Relaxed structures from a DFT study of Si on Ir's site at the 1/2⟨110⟩ edge dislocation in Ir (Fm-3m)

They can include metastable forms and reference structures, such as a clean host or a free molecule. Learned potentials proposed many of the starting structures, and made any amorphous part.

The defect in the dipole's cell (Ir743Si), relaxed in PBEsol with the first 502 atoms held:
744
Lattice="42.242 0 0 0.0701 26.5451 2.3458 0 0 9.383" pbc="T T T"
Ir 19.674 1.133 0.743
Ir 2.668 1.22 0.73
Ir 16.853 1.278 0.72
Ir 5.489 1.352 0.706
Ir 8.315 1.439 0.677
Ir 11.181 1.449 0.669
Ir 14.026 1.4 0.69
Ir 28.224 7.383 0.734
Ir 25.526 7.457 0.736
Ir 22.84 7.565 0.741
Ir 41.702 7.654 0.747
Ir 30.897 0.72 0.81
Ir 33.708 0.748 0.805
Ir 28.086 0.762 0.802
Ir 36.507 0.834 0.788
Ir 25.286 0.861 0.784
Ir 22.484 0.992 0.763
Ir 39.303 0.955 0.769
Ir 42.103 1.085 0.75
Ir 20.177 7.7 0.76
Ir 2.107 7.796 0.775
Ir 17.555 7.863 0.803
Ir 4.707 7.96 0.83
Ir 7.276 8.044 0.896
Ir 9.841 8.022 0.949
Ir 12.414 8.031 0.931
Ir 14.977 8.009 0.867
Ir 6.8 3.602 1.431
Ir 9.733 3.622 1.377
Ir 12.665 3.618 1.392
Ir 26.747 3.003 1.547
Ir 23.969 3.109 1.533
Ir 37.836 3.08 1.538
Ir 21.181 3.238 1.515
Ir 40.616 3.198 1.523
Ir 1.162 3.329 1.503
Ir 18.383 3.382 1.49
Ir 3.962 3.468 1.474
Ir 15.565 3.534 1.456
Ir 24.257 9.728 1.515
Ir 21.604 9.854 1.529
Ir 21.813 16.566 1.547
Ir 29.52 2.937 1.554
Ir 32.292 2.931 1.555
Ir 35.063 2.984 1.55
Ir 18.97 10.005 1.554
Ir 3.313 10.1 1.57
Ir 5.931 10.223 1.606
Ir 13.737 10.248 1.623
Ir 16.351 10.158 1.589
Ir 8.541 10.271 1.633
Ir 11.137 10.272 1.638
Ir 19.172 16.71 1.567
Ir 16.514 16.827 1.579
Ir 5.818 16.881 1.584
Ir 8.494 16.936 1.588
Ir 11.169 16.945 1.59
Ir 13.844 16.908 1.586
Ir 8.284 5.759 2.011
Ir 11.192 5.761 1.983
Ir 14.15 5.728 2.069
Ir 17.116 5.632 2.23
Ir 5.264 5.703 2.182
Ir 30.916 5.138 2.314
Ir 25.435 5.249 2.306
Ir 28.178 5.171 2.312
Ir 33.652 5.159 2.313
Ir 36.393 5.227 2.308
Ir 39.138 5.327 2.3
Ir 22.684 5.359 2.296
Ir 41.892 5.447 2.288
Ir 19.923 5.49 2.277
Ir 2.424 5.579 2.26
Ir 22.99 12.017 2.301
Ir 20.355 12.164 2.323
Ir 23.235 18.714 2.306
Ir 20.597 18.867 2.339
Ir 21.048 25.434 2.341
Ir 40.864 25.39 2.347
Ir 1.424 25.523 2.329
Ir 4.221 25.648 2.309
Ir 18.241 25.573 2.321
Ir 7.017 25.749 2.291
Ir 15.44 25.696 2.301
Ir 9.823 25.798 2.282
Ir 12.638 25.779 2.285
Ir 17.726 12.317 2.352
Ir 4.569 12.395 2.368
Ir 15.094 12.433 2.383
Ir 7.204 12.476 2.398
Ir 9.835 12.503 2.415
Ir 12.462 12.49 2.409
Ir 17.926 18.993 2.353
Ir 4.428 19.056 2.357
Ir 7.128 19.131 2.358
Ir 15.235 19.091 2.356
Ir 9.832 19.166 2.358
Ir 12.534 19.152 2.358
Ir 26.69 25.154 2.39
Ir 23.864 25.29 2.364
Ir 6.901 1.404 3.036
Ir 12.611 1.437 3.022
Ir 9.741 1.451 3.015
Ir 26.686 0.806 3.139
Ir 35.109 0.785 3.143
Ir 23.885 0.924 3.119
Ir 37.904 0.892 3.124
Ir 40.702 1.019 3.105
Ir 21.08 1.062 3.099
Ir 1.263 1.153 3.086
Ir 18.266 1.205 3.077
Ir 4.078 1.289 3.065
Ir 15.44 1.345 3.052
Ir 26.874 7.415 3.08
Ir 24.181 7.507 3.083
Ir 21.505 7.63 3.094
Ir 0.788 7.722 3.104
Ir 18.86 7.777 3.123
Ir 3.413 7.877 3.145
Ir 21.742 14.33 3.109
Ir 19.109 14.479 3.132
Ir 16.465 14.604 3.149
Ir 19.435 21.139 3.143
Ir 2.979 21.211 3.135
Ir 5.723 21.307 3.128
Ir 13.938 21.339 3.125
Ir 16.682 21.254 3.132
Ir 8.463 21.368 3.123
Ir 11.2 21.38 3.123
Ir 29.49 0.733 3.153
Ir 32.305 0.725 3.155
Ir 16.264 7.949 3.179
Ir 5.994 8.019 3.209
Ir 13.695 8.034 3.247
Ir 5.849 14.661 3.157
Ir 8.505 14.715 3.168
Ir 11.159 14.723 3.171
Ir 13.813 14.687 3.163
Ir 25.017 20.865 3.222
Ir 22.2 21.005 3.166
Ir 8.557 8.041 3.273
Ir 11.129 8.018 3.297
Ir 8.262 3.624 3.741
Ir 11.193 3.619 3.722
Ir 19.783 3.308 3.849
Ir 2.56 3.398 3.836
Ir 5.374 3.54 3.803
Ir 16.979 3.456 3.82
Ir 14.134 3.597 3.773
Ir 30.906 2.926 3.9
Ir 28.134 2.964 3.897
Ir 33.677 2.951 3.899
Ir 36.449 3.028 3.89
Ir 25.36 3.052 3.886
Ir 39.225 3.137 3.877
Ir 22.576 3.172 3.871
Ir 42.009 3.262 3.859
Ir 25.59 9.676 3.856
Ir 22.928 9.787 3.867
Ir 20.285 9.927 3.886
Ir 2.001 10.024 3.9
Ir 17.659 10.085 3.916
Ir 4.623 10.17 3.934
Ir 23.126 16.487 3.878
Ir 20.495 16.641 3.904
Ir 4.482 16.838 3.927
Ir 17.845 16.773 3.92
Ir 7.156 16.914 3.933
Ir 9.832 16.946 3.935
Ir 12.507 16.933 3.934
Ir 15.18 16.873 3.929
Ir 1.507 23.342 3.911
Ir 20.944 23.258 3.926
Ir 18.154 23.39 3.906
Ir 4.286 23.459 3.897
Ir 7.058 23.548 3.886
Ir 15.374 23.501 3.892
Ir 9.83 23.593 3.882
Ir 12.601 23.575 3.884
Ir 15.043 10.213 3.953
Ir 7.238 10.257 3.968
Ir 9.84 10.274 3.984
Ir 12.435 10.265 3.979
Ir 23.743 23.113 3.952
Ir 9.744 5.763 4.33
Ir 6.777 5.737 4.43
Ir 12.648 5.752 4.35
Ir 15.676 5.691 4.517
Ir 24.061 5.301 4.647
Ir 37.765 5.274 4.65
Ir 21.305 5.423 4.634
Ir 40.514 5.385 4.641
Ir 1.031 5.513 4.623
Ir 3.833 5.646 4.58
Ir 18.526 5.561 4.604
Ir 24.311 11.953 4.638
Ir 5.619 25.703 4.646
Ir 14.04 25.745 4.637
Ir 8.418 25.781 4.63
Ir 11.232 25.798 4.628
Ir 29.547 5.148 4.66
Ir 32.284 5.142 4.66
Ir 26.807 5.205 4.655
Ir 35.022 5.188 4.657
Ir 21.671 12.089 4.657
Ir 19.04 12.241 4.683
Ir 3.253 12.332 4.699
Ir 5.886 12.443 4.729
Ir 16.41 12.382 4.713
Ir 13.778 12.468 4.744
Ir 21.922 18.794 4.672
Ir 19.265 18.933 4.693
Ir 16.582 19.046 4.701
Ir 5.777 19.098 4.703
Ir 13.885 19.127 4.703
Ir 8.48 19.154 4.704
Ir 11.183 19.165 4.704
Ir 25.277 25.217 4.721
Ir 22.454 25.363 4.698
Ir 19.644 25.504 4.677
Ir 42.266 25.457 4.684
Ir 2.823 25.587 4.665
Ir 16.84 25.638 4.656
Ir 8.52 12.495 4.755
Ir 11.148 12.501 4.761
Ir 28.104 25.104 4.752
Ir 19.675 1.132 5.434
Ir 42.103 1.085 5.442
Ir 2.668 1.22 5.422
Ir 16.853 1.279 5.411
Ir 5.489 1.353 5.398
Ir 8.315 1.439 5.369
Ir 11.181 1.449 5.36
Ir 14.027 1.4 5.381
Ir 28.224 7.383 5.425
Ir 25.526 7.457 5.427
Ir 22.84 7.565 5.433
Ir 41.702 7.653 5.439
Ir 23.057 14.252 5.441
Ir 30.897 0.719 5.501
Ir 33.708 0.748 5.496
Ir 28.086 0.762 5.494
Ir 36.507 0.834 5.479
Ir 25.286 0.861 5.475
Ir 22.484 0.992 5.455
Ir 39.303 0.955 5.46
Ir 20.177 7.7 5.451
Ir 2.107 7.796 5.467
Ir 17.555 7.863 5.494
Ir 4.706 7.96 5.521
Ir 20.427 14.406 5.467
Ir 17.789 14.546 5.487
Ir 4.521 14.617 5.497
Ir 7.177 14.694 5.509
Ir 9.832 14.725 5.517
Ir 12.485 14.711 5.514
Ir 15.139 14.652 5.502
Ir 23.603 20.935 5.532
Ir 20.814 21.075 5.497
Ir 18.057 21.2 5.483
Ir 4.352 21.263 5.477
Ir 7.094 21.343 5.471
Ir 15.309 21.3 5.474
Ir 9.832 21.38 5.468
Ir 12.568 21.366 5.469
Ir 7.276 8.044 5.588
Ir 9.841 8.022 5.641
Ir 12.414 8.031 5.622
Ir 14.977 8.009 5.559
Ir 15.564 3.534 6.148
Ir 6.8 3.602 6.122
Ir 9.733 3.622 6.068
Ir 12.665 3.618 6.084
Ir 29.52 2.937 6.245
Ir 32.292 2.931 6.246
Ir 26.747 3.003 6.238
Ir 35.063 2.984 6.241
Ir 23.969 3.109 6.225
Ir 37.836 3.08 6.229
Ir 21.181 3.238 6.207
Ir 40.616 3.198 6.214
Ir 1.162 3.329 6.194
Ir 18.384 3.381 6.181
Ir 3.962 3.468 6.166
Ir 24.257 9.728 6.206
Ir 21.604 9.854 6.221
Ir 18.97 10.005 6.245
Ir 21.813 16.566 6.238
Ir 2.897 23.403 6.249
Ir 16.763 23.449 6.244
Ir 5.673 23.508 6.236
Ir 13.988 23.544 6.232
Ir 8.444 23.577 6.229
Ir 11.215 23.592 6.228
Ir 3.313 10.1 6.262
Ir 5.931 10.223 6.298
Ir 13.737 10.248 6.314
Ir 16.351 10.158 6.28
Ir 8.541 10.271 6.324
Ir 11.137 10.272 6.33
Ir 19.172 16.71 6.259
Ir 16.514 16.827 6.271
Ir 5.818 16.881 6.276
Ir 8.494 16.936 6.28
Ir 11.169 16.945 6.281
Ir 13.844 16.908 6.277
Ir 25.15 23.037 6.315
Ir 22.343 23.187 6.283
Ir 19.548 23.326 6.261
Ir 8.284 5.759 6.702
Ir 11.192 5.761 6.675
Ir 14.15 5.728 6.76
Ir 17.116 5.632 6.922
Ir 5.264 5.703 6.873
Ir 30.916 5.138 7.006
Ir 25.435 5.249 6.998
Ir 28.178 5.17 7.004
Ir 33.652 5.159 7.005
Ir 36.393 5.227 7
Ir 39.138 5.327 6.992
Ir 22.684 5.359 6.987
Ir 41.892 5.447 6.98
Ir 19.923 5.49 6.968
Ir 2.424 5.579 6.952
Ir 22.99 12.017 6.993
Ir 20.355 12.164 7.015
Ir 17.726 12.317 7.043
Ir 23.235 18.714 6.997
Ir 20.597 18.867 7.031
Ir 17.926 18.993 7.044
Ir 4.428 19.056 7.048
Ir 7.128 19.131 7.049
Ir 15.235 19.091 7.048
Ir 9.832 19.166 7.05
Ir 12.534 19.152 7.049
Ir 21.048 25.434 7.033
Ir 40.864 25.39 7.039
Ir 1.424 25.523 7.02
Ir 4.221 25.648 7.001
Ir 18.241 25.573 7.013
Ir 7.017 25.749 6.983
Ir 15.441 25.696 6.992
Ir 9.823 25.798 6.973
Ir 12.638 25.779 6.977
Ir 4.569 12.395 7.059
Ir 15.094 12.433 7.075
Ir 7.204 12.476 7.089
Ir 9.835 12.503 7.106
Ir 12.462 12.49 7.101
Ir 26.691 25.154 7.082
Ir 23.864 25.29 7.055
Ir 15.44 1.345 7.743
Ir 6.901 1.405 7.728
Ir 12.611 1.437 7.714
Ir 9.741 1.451 7.706
Ir 29.49 0.733 7.845
Ir 32.305 0.726 7.846
Ir 26.686 0.806 7.831
Ir 35.109 0.785 7.834
Ir 23.885 0.924 7.811
Ir 37.904 0.892 7.816
Ir 40.702 1.019 7.797
Ir 21.08 1.062 7.791
Ir 1.264 1.153 7.778
Ir 18.266 1.205 7.769
Ir 4.078 1.289 7.756
Ir 26.874 7.415 7.772
Ir 24.181 7.507 7.775
Ir 21.505 7.63 7.786
Ir 0.788 7.722 7.796
Ir 18.86 7.777 7.815
Ir 3.413 7.877 7.837
Ir 21.742 14.33 7.801
Ir 19.109 14.479 7.824
Ir 16.465 14.604 7.841
Ir 5.849 14.661 7.849
Ir 19.435 21.139 7.835
Ir 2.979 21.211 7.827
Ir 5.723 21.307 7.819
Ir 13.938 21.339 7.817
Ir 16.682 21.254 7.824
Ir 8.463 21.368 7.815
Ir 11.2 21.38 7.814
Ir 16.264 7.949 7.87
Ir 5.994 8.019 7.9
Ir 13.695 8.034 7.938
Ir 8.505 14.715 7.86
Ir 11.159 14.723 7.863
Ir 13.813 14.687 7.855
Ir 25.017 20.865 7.913
Ir 22.2 21.005 7.857
Ir 8.558 8.041 7.964
Ir 11.129 8.018 7.988
Ir 8.262 3.625 8.433
Ir 11.194 3.619 8.413
Ir 19.783 3.308 8.541
Ir 2.56 3.398 8.527
Ir 5.374 3.54 8.494
Ir 16.979 3.456 8.511
Ir 14.134 3.597 8.465
Ir 25.59 9.676 8.547
Ir 30.906 2.926 8.592
Ir 28.134 2.964 8.589
Ir 33.677 2.951 8.591
Ir 36.449 3.028 8.582
Ir 25.359 3.052 8.578
Ir 39.225 3.137 8.568
Ir 22.576 3.172 8.562
Ir 42.009 3.262 8.551
Ir 22.928 9.787 8.558
Ir 20.285 9.927 8.577
Ir 2.001 10.024 8.591
Ir 17.659 10.085 8.608
Ir 4.623 10.17 8.625
Ir 15.043 10.213 8.644
Ir 23.126 16.487 8.569
Ir 20.495 16.641 8.596
Ir 4.482 16.838 8.619
Ir 17.845 16.773 8.612
Ir 7.156 16.914 8.624
Ir 9.832 16.946 8.627
Ir 12.507 16.933 8.625
Ir 15.18 16.873 8.62
Ir 23.743 23.113 8.644
Ir 1.507 23.342 8.603
Ir 20.944 23.258 8.617
Ir 18.154 23.39 8.598
Ir 4.286 23.459 8.588
Ir 7.058 23.548 8.577
Ir 15.374 23.501 8.583
Ir 9.83 23.593 8.574
Ir 12.601 23.575 8.575
Ir 7.238 10.257 8.659
Ir 9.84 10.274 8.675
Ir 12.435 10.265 8.671
Ir 9.744 5.764 9.022
Ir 12.648 5.752 9.041
Ir 6.776 5.737 9.122
Ir 15.676 5.691 9.209
Ir 26.807 5.205 9.347
Ir 35.022 5.188 9.348
Ir 24.061 5.301 9.339
Ir 37.765 5.274 9.342
Ir 21.305 5.423 9.326
Ir 40.515 5.385 9.332
Ir 1.031 5.513 9.315
Ir 3.833 5.646 9.271
Ir 18.526 5.561 9.295
Ir 24.311 11.953 9.33
Ir 21.671 12.089 9.349
Ir 16.84 25.638 9.348
Ir 5.619 25.703 9.337
Ir 14.04 25.745 9.329
Ir 8.418 25.781 9.322
Ir 11.232 25.798 9.319
Ir 29.547 5.148 9.351
Ir 32.284 5.142 9.352
Ir 19.04 12.241 9.374
Ir 3.253 12.332 9.39
Ir 5.886 12.443 9.421
Ir 16.41 12.382 9.404
Ir 8.52 12.495 9.446
Ir 13.777 12.468 9.436
Ir 21.922 18.794 9.363
Ir 19.265 18.933 9.385
Ir 16.582 19.046 9.392
Ir 5.777 19.098 9.395
Ir 13.885 19.127 9.395
Ir 8.48 19.154 9.395
Ir 11.183 19.165 9.395
Ir 28.104 25.105 9.444
Ir 25.277 25.217 9.413
Ir 22.454 25.363 9.389
Ir 19.644 25.504 9.369
Ir 42.266 25.457 9.375
Ir 2.823 25.587 9.356
Ir 11.148 12.501 9.452
Ir 23.057 14.252 10.132
Ir 20.427 14.406 10.159
Ir 17.789 14.546 10.179
Ir 4.521 14.617 10.188
Ir 7.177 14.694 10.201
Ir 9.832 14.725 10.209
Ir 12.485 14.711 10.206
Ir 15.139 14.652 10.194
Ir 23.603 20.935 10.224
Ir 20.814 21.075 10.189
Ir 18.057 21.2 10.175
Ir 4.352 21.263 10.168
Ir 7.094 21.343 10.162
Ir 15.309 21.3 10.166
Ir 9.832 21.38 10.16
Ir 12.568 21.366 10.161
Ir 2.897 23.403 10.941
Ir 16.763 23.449 10.936
Ir 5.673 23.508 10.928
Ir 13.988 23.544 10.924
Ir 8.444 23.577 10.92
Ir 11.215 23.592 10.92
Ir 25.15 23.037 11.006
Ir 22.343 23.187 10.975
Ir 19.548 23.326 10.952
Ir 30.926 7.353 0.733
Ir 33.63 7.372 0.733
Ir 36.332 7.434 0.734
Ir 39.026 7.532 0.736
Ir 32.304 16.237 1.449
Ir 26.925 9.634 1.507
Ir 29.598 9.582 1.503
Ir 32.274 9.574 1.503
Ir 34.95 9.618 1.505
Ir 37.621 9.695 1.512
Ir 40.283 9.813 1.523
Ir 0.685 9.951 1.541
Ir 27.067 16.293 1.476
Ir 29.671 16.252 1.453
Si 34.848 16.279 1.465
Ir 24.442 16.408 1.514
Ir 37.412 16.368 1.509
Ir 40.081 16.52 1.542
Ir 0.476 16.662 1.564
Ir 3.143 16.787 1.577
Ir 30.967 18.503 2.136
Ir 33.541 18.442 2.178
Ir 25.828 18.547 2.246
Ir 28.396 18.485 2.179
Ir 36.081 18.517 2.23
Ir 28.29 11.824 2.272
Ir 30.945 11.797 2.264
Ir 33.599 11.809 2.271
Ir 25.636 11.899 2.285
Ir 36.251 11.872 2.283
Ir 38.9 11.981 2.296
Ir 41.543 12.116 2.315
Ir 1.936 12.261 2.339
Ir 38.676 18.667 2.301
Ir 41.311 18.823 2.338
Ir 1.736 18.949 2.352
Ir 29.523 25.076 2.417
Ir 32.393 25.072 2.421
Ir 35.229 25.131 2.394
Ir 38.051 25.252 2.368
Ir 29.641 14.03 3.022
Ir 32.269 14.02 3.022
Ir 27.006 14.074 3.048
Ir 34.895 14.054 3.045
Ir 29.575 7.362 3.079
Ir 32.278 7.356 3.079
Ir 34.981 7.398 3.079
Ir 37.68 7.479 3.08
Ir 40.367 7.59 3.086
Ir 37.525 14.146 3.074
Ir 24.373 14.18 3.079
Ir 40.157 14.288 3.1
Ir 0.552 14.429 3.125
Ir 3.196 14.561 3.143
Ir 0.226 21.094 3.146
Ir 36.888 20.834 3.231
Ir 39.699 20.962 3.171
Ir 28.016 20.781 3.393
Ir 33.871 20.762 3.404
Ir 30.955 20.759 3.452
Ir 30.936 9.574 3.847
Ir 33.61 9.587 3.848
Ir 25.747 16.342 3.841
Ir 28.361 16.266 3.81
Ir 30.966 16.251 3.798
Ir 33.572 16.25 3.785
Ir 36.159 16.311 3.83
Ir 28.261 9.602 3.85
Ir 36.287 9.649 3.853
Ir 38.954 9.752 3.861
Ir 41.607 9.879 3.876
Ir 38.775 16.448 3.877
Ir 41.411 16.594 3.903
Ir 1.816 16.728 3.918
Ir 40.961 23.213 3.93
Ir 35.334 22.934 3.996
Ir 26.57 22.961 3.988
Ir 38.156 23.07 3.956
Ir 29.484 22.9 4.052
Ir 32.414 22.898 4.055
Ir 29.678 18.494 4.494
Ir 32.25 18.499 4.488
Ir 34.813 18.475 4.546
Ir 29.617 11.804 4.613
Ir 32.271 11.799 4.612
Ir 34.925 11.827 4.628
Ir 26.963 11.855 4.623
Ir 37.577 11.922 4.635
Ir 27.112 18.5 4.558
Ir 24.536 18.626 4.624
Ir 37.384 18.59 4.615
Ir 40.225 12.045 4.651
Ir 0.62 12.187 4.672
Ir 39.989 18.748 4.666
Ir 0.401 18.889 4.693
Ir 3.081 19.006 4.701
Ir 36.64 25.186 4.725
Ir 39.459 25.321 4.702
Ir 30.957 25.069 4.769
Ir 33.818 25.089 4.755
Ir 30.926 7.353 5.424
Ir 33.63 7.372 5.425
Ir 36.332 7.434 5.425
Ir 39.026 7.532 5.428
Ir 28.323 14.044 5.379
Ir 30.953 14.019 5.365
Ir 33.581 14.031 5.381
Ir 25.689 14.119 5.409
Ir 36.211 14.093 5.409
Ir 38.843 14.211 5.433
Ir 41.477 14.357 5.46
Ir 1.873 14.498 5.48
Ir 38.298 20.896 5.54
Ir 41.089 21.029 5.5
Ir 1.604 21.155 5.486
Ir 26.485 20.815 5.642
Ir 35.391 20.789 5.666
Ir 29.5 20.762 5.788
Ir 32.396 20.759 5.79
Ir 32.252 16.248 6.141
Ir 29.659 16.253 6.144
Ir 26.925 9.634 6.198
Ir 29.598 9.582 6.194
Ir 32.272 9.574 6.193
Ir 34.949 9.62 6.193
Ir 37.622 9.698 6.202
Ir 40.283 9.813 6.214
Ir 0.685 9.95 6.232
Ir 27.053 16.293 6.169
Ir 34.857 16.274 6.165
Ir 24.437 16.409 6.205
Ir 37.474 16.371 6.202
Ir 40.097 16.521 6.235
Ir 0.492 16.664 6.256
Ir 3.148 16.787 6.269
Ir 36.755 23.002 6.319
Ir 39.565 23.145 6.288
Ir 0.114 23.279 6.266
Ir 28.012 22.911 6.366
Ir 30.949 22.9 6.406
Ir 33.886 22.897 6.376
Ir 30.963 18.504 6.829
Ir 25.826 18.548 6.938
Ir 28.394 18.484 6.872
Ir 33.533 18.476 6.861
Ir 36.097 18.512 6.926
Ir 28.289 11.823 6.963
Ir 30.943 11.796 6.955
Ir 33.596 11.81 6.968
Ir 25.635 11.898 6.976
Ir 36.253 11.873 6.979
Ir 38.904 11.981 6.987
Ir 41.544 12.115 7.007
Ir 1.936 12.261 7.03
Ir 38.679 18.67 6.993
Ir 41.312 18.821 7.03
Ir 1.739 18.95 7.044
Ir 29.523 25.077 7.109
Ir 32.395 25.07 7.111
Ir 35.229 25.131 7.087
Ir 38.051 25.253 7.059
Ir 29.638 14.026 7.717
Ir 32.263 14.018 7.716
Ir 27.005 14.073 7.739
Ir 34.895 14.056 7.737
Ir 29.577 7.365 7.771
Ir 32.277 7.356 7.771
Ir 34.981 7.4 7.769
Ir 37.681 7.48 7.772
Ir 40.365 7.593 7.778
Ir 37.529 14.143 7.769
Ir 24.373 14.18 7.771
Ir 40.159 14.284 7.796
Ir 0.553 14.429 7.817
Ir 3.196 14.561 7.835
Ir 0.225 21.094 7.838
Ir 36.872 20.829 7.928
Ir 39.7 20.962 7.862
Ir 28.016 20.782 8.086
Ir 30.952 20.758 8.147
Ir 33.861 20.772 8.098
Ir 28.261 9.603 8.542
Ir 30.938 9.579 8.54
Ir 33.612 9.586 8.54
Ir 36.285 9.648 8.544
Ir 30.966 16.245 8.484
Ir 25.747 16.342 8.533
Ir 28.36 16.265 8.497
Ir 33.563 16.255 8.504
Ir 36.149 16.313 8.547
Ir 38.95 9.76 8.556
Ir 41.607 9.88 8.568
Ir 38.773 16.441 8.561
Ir 41.41 16.594 8.589
Ir 1.816 16.728 8.609
Ir 38.163 23.073 8.649
Ir 40.961 23.213 8.622
Ir 29.486 22.9 8.744
Ir 32.411 22.902 8.745
Ir 35.334 22.935 8.687
Ir 26.57 22.962 8.679
Ir 27.114 18.5 9.248
Ir 29.679 18.485 9.193
Ir 32.258 18.489 9.188
Ir 34.816 18.489 9.24
Ir 29.615 11.804 9.305
Ir 32.268 11.792 9.303
Ir 34.925 11.836 9.316
Ir 26.962 11.855 9.315
Ir 37.578 11.919 9.327
Ir 40.225 12.047 9.343
Ir 24.537 18.626 9.316
Ir 37.38 18.583 9.313
Ir 0.619 12.188 9.363
Ir 39.988 18.745 9.361
Ir 0.4 18.888 9.384
Ir 3.08 19.006 9.393
Ir 33.816 25.091 9.448
Ir 36.64 25.187 9.416
Ir 39.459 25.322 9.394
Ir 30.958 25.07 9.46
Ir 28.323 14.042 10.07
Ir 30.954 14.018 10.056
Ir 33.588 14.04 10.075
Ir 25.689 14.12 10.101
Ir 36.199 14.105 10.105
Ir 38.839 14.215 10.126
Ir 41.475 14.356 10.152
Ir 1.872 14.498 10.172
Ir 38.293 20.893 10.23
Ir 41.087 21.028 10.193
Ir 1.603 21.155 10.178
Ir 26.484 20.814 10.333
Ir 35.37 20.792 10.365
Ir 29.503 20.761 10.478
Ir 32.4 20.752 10.484
Ir 36.754 23.002 11.008
Ir 39.565 23.144 10.979
Ir 0.114 23.279 10.957
Ir 28.011 22.91 11.057
Ir 30.954 22.9 11.098
Ir 33.882 22.901 11.068
